Relaxed structures: AgIn3Sb2Te2

Biaxial strain was applied to AgIn3Sb2Te2 in the (001) plane. Positive strain is tensile. Indices refer to the conventional cell of the ordered crystal (P-4m2). The atoms and the rest of the lattice relaxed, so that the only stress is the imposed one.

AgIn3Sb2Te2 (P-4m2), relaxed in BLYP (VASP):
{"group": "P-4m2", "cell": {"a": 4.778, "c": 13.509}, "sites": [["Ag", "1a", 0, 0, 0], ["In", "1d", 0, 0, 0.5], ["In", "2f", 0.5, 0.5, 0.2488], ["Sb", "2g", 0, 0.5, 0.3741], ["Te", "2g", 0, 0.5, 0.8792]]}

AgIn3Sb2Te2 (P-4m2), relaxed in GAM (VASP):
{"group": "P-4m2", "cell": {"a": 4.75, "c": 13.531}, "sites": [["Ag", "1a", 0, 0, 0], ["In", "1d", 0, 0, 0.5], ["In", "2f", 0.5, 0.5, 0.2505], ["Sb", "2g", 0, 0.5, 0.3749], ["Te", "2g", 0, 0.5, 0.8756]]}

AgIn3Sb2Te2 (P-4m2), relaxed in HISS+SOC (our DFT code):
{"group": "P-4m2", "cell": {"a": 4.568, "c": 13.064}, "sites": [["Ag", "1a", 0, 0, 0], ["In", "1d", 0, 0, 0.5], ["In", "2f", 0.5, 0.5, 0.2505], ["Sb", "2g", 0, 0.5, 0.3749], ["Te", "2g", 0, 0.5, 0.876]]}

AgIn3Sb2Te2 (P-4m2), relaxed in optB88-vdW (CP2K):
{"group": "P-4m2", "cell": {"a": 4.69, "c": 13.244}, "sites": [["Ag", "1a", 0, 0, 0], ["In", "1d", 0, 0, 0.5], ["In", "2f", 0.5, 0.5, 0.2482], ["Sb", "2g", 0, 0.5, 0.3737], ["Te", "2g", 0, 0.5, 0.8803]]}

AgIn3Sb2Te2 (P-4m2), +1% biaxial strain in the (001) plane, relaxed in r2SCAN (our DFT code):
{"group": "P-4m2", "cell": {"a": 4.654, "c": 12.907}, "sites": [["Ag", "1a", 0, 0, 0], ["In", "1d", 0, 0, 0.5], ["In", "2f", 0.5, 0.5, 0.2485], ["Sb", "2g", 0, 0.5, 0.3738], ["Te", "2g", 0, 0.5, 0.8798]]}

AgIn3Sb2Te2 (P-4m2), +1% biaxial strain in the (001) plane, relaxed in PBEsol (our DFT code):
{"group": "P-4m2", "cell": {"a": 4.63, "c": 12.73}, "sites": [["Ag", "1a", 0, 0, 0], ["In", "1d", 0, 0, 0.5], ["In", "2f", 0.5, 0.5, 0.2464], ["Sb", "2g", 0, 0.5, 0.3728], ["Te", "2g", 0, 0.5, 0.8837]]}

AgIn3Sb2Te2 (P-4m2), +1% biaxial strain in the (001) plane, relaxed in BLYP (VASP):
{"group": "P-4m2", "cell": {"a": 4.825, "c": 13.365}, "sites": [["Ag", "1a", 0, 0, 0], ["In", "1d", 0, 0, 0.5], ["In", "2f", 0.5, 0.5, 0.2485], ["Sb", "2g", 0, 0.5, 0.3739], ["Te", "2g", 0, 0.5, 0.8798]]}

AgIn3Sb2Te2 (P-4m2), +1% biaxial strain in the (001) plane, relaxed in GAM (VASP):
{"group": "P-4m2", "cell": {"a": 4.798, "c": 13.388}, "sites": [["Ag", "1a", 0, 0, 0], ["In", "1d", 0, 0, 0.5], ["In", "2f", 0.5, 0.5, 0.2503], ["Sb", "2g", 0, 0.5, 0.3747], ["Te", "2g", 0, 0.5, 0.8762]]}

AgIn3Sb2Te2 (P-4m2), +1% biaxial strain in the (001) plane, relaxed in HISS+SOC (our DFT code):
{"group": "P-4m2", "cell": {"a": 4.613, "c": 12.914}, "sites": [["Ag", "1a", 0, 0, 0], ["In", "1d", 0, 0, 0.5], ["In", "2f", 0.5, 0.5, 0.2503], ["Sb", "2g", 0, 0.5, 0.3747], ["Te", "2g", 0, 0.5, 0.8764]]}

AgIn3Sb2Te2 (P-4m2), +1% biaxial strain in the (001) plane, relaxed in optB88-vdW (CP2K):
{"group": "P-4m2", "cell": {"a": 4.737, "c": 13.074}, "sites": [["Ag", "1a", 0, 0, 0], ["In", "1d", 0, 0, 0.5], ["In", "2f", 0.5, 0.5, 0.2479], ["Sb", "2g", 0, 0.5, 0.3734], ["Te", "2g", 0, 0.5, 0.881]]}

AgIn3Sb2Te2 (P-4m2), +2% biaxial strain in the (001) plane, relaxed in r2SCAN (our DFT code):
{"group": "P-4m2", "cell": {"a": 4.701, "c": 12.746}, "sites": [["Ag", "1a", 0, 0, 0], ["In", "1d", 0, 0, 0.5], ["In", "2f", 0.5, 0.5, 0.2481], ["Sb", "2g", 0, 0.5, 0.3735], ["Te", "2g", 0, 0.5, 0.8806]]}

AgIn3Sb2Te2 (P-4m2), +2% biaxial strain in the (001) plane, relaxed in PBEsol (our DFT code):
{"group": "P-4m2", "cell": {"a": 4.676, "c": 12.551}, "sites": [["Ag", "1a", 0, 0, 0], ["In", "1d", 0, 0, 0.5], ["In", "2f", 0.5, 0.5, 0.246], ["Sb", "2g", 0, 0.5, 0.3725], ["Te", "2g", 0, 0.5, 0.8845]]}

AgIn3Sb2Te2 (P-4m2), +2% biaxial strain in the (001) plane, relaxed in BLYP (VASP):
{"group": "P-4m2", "cell": {"a": 4.873, "c": 13.22}, "sites": [["Ag", "1a", 0, 0, 0], ["In", "1d", 0, 0, 0.5], ["In", "2f", 0.5, 0.5, 0.2482], ["Sb", "2g", 0, 0.5, 0.3736], ["Te", "2g", 0, 0.5, 0.8804]]}

AgIn3Sb2Te2 (P-4m2), +2% biaxial strain in the (001) plane, relaxed in GAM (VASP):
{"group": "P-4m2", "cell": {"a": 4.845, "c": 13.246}, "sites": [["Ag", "1a", 0, 0, 0], ["In", "1d", 0, 0, 0.5], ["In", "2f", 0.5, 0.5, 0.25], ["Sb", "2g", 0, 0.5, 0.3745], ["Te", "2g", 0, 0.5, 0.8767]]}

AgIn3Sb2Te2 (P-4m2), +2% biaxial strain in the (001) plane, relaxed in HISS+SOC (our DFT code):
{"group": "P-4m2", "cell": {"a": 4.659, "c": 12.761}, "sites": [["Ag", "1a", 0, 0, 0], ["In", "1d", 0, 0, 0.5], ["In", "2f", 0.5, 0.5, 0.25], ["Sb", "2g", 0, 0.5, 0.3745], ["Te", "2g", 0, 0.5, 0.8769]]}

AgIn3Sb2Te2 (P-4m2), +2% biaxial strain in the (001) plane, relaxed in optB88-vdW (CP2K):
{"group": "P-4m2", "cell": {"a": 4.784, "c": 12.898}, "sites": [["Ag", "1a", 0, 0, 0], ["In", "1d", 0, 0, 0.5], ["In", "2f", 0.5, 0.5, 0.2476], ["Sb", "2g", 0, 0.5, 0.3732], ["Te", "2g", 0, 0.5, 0.8817]]}

AgIn3Sb2Te2 (P-4m2), +3% biaxial strain in the (001) plane, relaxed in r2SCAN (our DFT code):
{"group": "P-4m2", "cell": {"a": 4.747, "c": 12.575}, "sites": [["Ag", "1a", 0, 0, 0], ["In", "1d", 0, 0, 0.5], ["In", "2f", 0.5, 0.5, 0.2477], ["Sb", "2g", 0, 0.5, 0.3732], ["Te", "2g", 0, 0.5, 0.8813]]}

AgIn3Sb2Te2 (P-4m2), +3% biaxial strain in the (001) plane, relaxed in PBEsol (our DFT code):
{"group": "P-4m2", "cell": {"a": 4.721, "c": 12.382}, "sites": [["Ag", "1a", 0, 0, 0], ["In", "1d", 0, 0, 0.5], ["In", "2f", 0.5, 0.5, 0.2457], ["Sb", "2g", 0, 0.5, 0.3722], ["Te", "2g", 0, 0.5, 0.8851]]}

AgIn3Sb2Te2 (P-4m2), +3% biaxial strain in the (001) plane, relaxed in BLYP (VASP):
{"group": "P-4m2", "cell": {"a": 4.921, "c": 13.06}, "sites": [["Ag", "1a", 0, 0, 0], ["In", "1d", 0, 0, 0.5], ["In", "2f", 0.5, 0.5, 0.2478], ["Sb", "2g", 0, 0.5, 0.3733], ["Te", "2g", 0, 0.5, 0.8812]]}

AgIn3Sb2Te2 (P-4m2), +3% biaxial strain in the (001) plane, relaxed in GAM (VASP):
{"group": "P-4m2", "cell": {"a": 4.893, "c": 13.094}, "sites": [["Ag", "1a", 0, 0, 0], ["In", "1d", 0, 0, 0.5], ["In", "2f", 0.5, 0.5, 0.2496], ["Sb", "2g", 0, 0.5, 0.3743], ["Te", "2g", 0, 0.5, 0.8773]]}

AgIn3Sb2Te2 (P-4m2), +3% biaxial strain in the (001) plane, relaxed in HISS+SOC (our DFT code):
{"group": "P-4m2", "cell": {"a": 4.705, "c": 12.607}, "sites": [["Ag", "1a", 0, 0, 0], ["In", "1d", 0, 0, 0.5], ["In", "2f", 0.5, 0.5, 0.2498], ["Sb", "2g", 0, 0.5, 0.3744], ["Te", "2g", 0, 0.5, 0.8773]]}

AgIn3Sb2Te2 (P-4m2), +3% biaxial strain in the (001) plane, relaxed in optB88-vdW (CP2K):
{"group": "P-4m2", "cell": {"a": 4.831, "c": 12.718}, "sites": [["Ag", "1a", 0, 0, 0], ["In", "1d", 0, 0, 0.5], ["In", "2f", 0.5, 0.5, 0.2472], ["Sb", "2g", 0, 0.5, 0.3729], ["Te", "2g", 0, 0.5, 0.8825]]}

AgIn3Sb2Te2 (P-4m2), +3% biaxial strain in the (001) plane, other dimensions held, relaxed in r2SCAN (our DFT code):
{"group": "P-4m2", "cell": {"a": 4.747, "c": 13.065}, "sites": [["Ag", "1a", 0, 0, 0], ["In", "1d", 0, 0, 0.5], ["In", "2f", 0.5, 0.5, 0.2489], ["Sb", "2g", 0, 0.5, 0.374], ["Te", "2g", 0, 0.5, 0.8789]]}

AgIn3Sb2Te2 (P-4m2), +3% biaxial strain in the (001) plane, other dimensions held, relaxed in PBEsol (our DFT code):
{"group": "P-4m2", "cell": {"a": 4.721, "c": 12.896}, "sites": [["Ag", "1a", 0, 0, 0], ["In", "1d", 0, 0, 0.5], ["In", "2f", 0.5, 0.5, 0.2466], ["Sb", "2g", 0, 0.5, 0.3728], ["Te", "2g", 0, 0.5, 0.8833]]}

AgIn3Sb2Te2 (P-4m2), +3% biaxial strain in the (001) plane, other dimensions held, relaxed in BLYP (VASP):
{"group": "P-4m2", "cell": {"a": 4.921, "c": 13.508}, "sites": [["Ag", "1a", 0, 0, 0], ["In", "1d", 0, 0, 0.5], ["In", "2f", 0.5, 0.5, 0.2488], ["Sb", "2g", 0, 0.5, 0.374], ["Te", "2g", 0, 0.5, 0.8791]]}

AgIn3Sb2Te2 (P-4m2), +3% biaxial strain in the (001) plane, other dimensions held, relaxed in GAM (VASP):
{"group": "P-4m2", "cell": {"a": 4.893, "c": 13.53}, "sites": [["Ag", "1a", 0, 0, 0], ["In", "1d", 0, 0, 0.5], ["In", "2f", 0.5, 0.5, 0.2508], ["Sb", "2g", 0, 0.5, 0.375], ["Te", "2g", 0, 0.5, 0.875]]}

AgIn3Sb2Te2 (P-4m2), +3% biaxial strain in the (001) plane, other dimensions held, relaxed in HISS+SOC (our DFT code):
{"group": "P-4m2", "cell": {"a": 4.705, "c": 13.064}, "sites": [["Ag", "1a", 0, 0, 0], ["In", "1d", 0, 0, 0.5], ["In", "2f", 0.5, 0.5, 0.2515], ["Sb", "2g", 0, 0.5, 0.3753], ["Te", "2g", 0, 0.5, 0.8745]]}

AgIn3Sb2Te2 (P-4m2), +3% biaxial strain in the (001) plane, other dimensions held, relaxed in optB88-vdW (CP2K):
{"group": "P-4m2", "cell": {"a": 4.831, "c": 13.242}, "sites": [["Ag", "1a", 0, 0, 0], ["In", "1d", 0, 0, 0.5], ["In", "2f", 0.5, 0.5, 0.2481], ["Sb", "2g", 0, 0.5, 0.3736], ["Te", "2g", 0, 0.5, 0.8805]]}
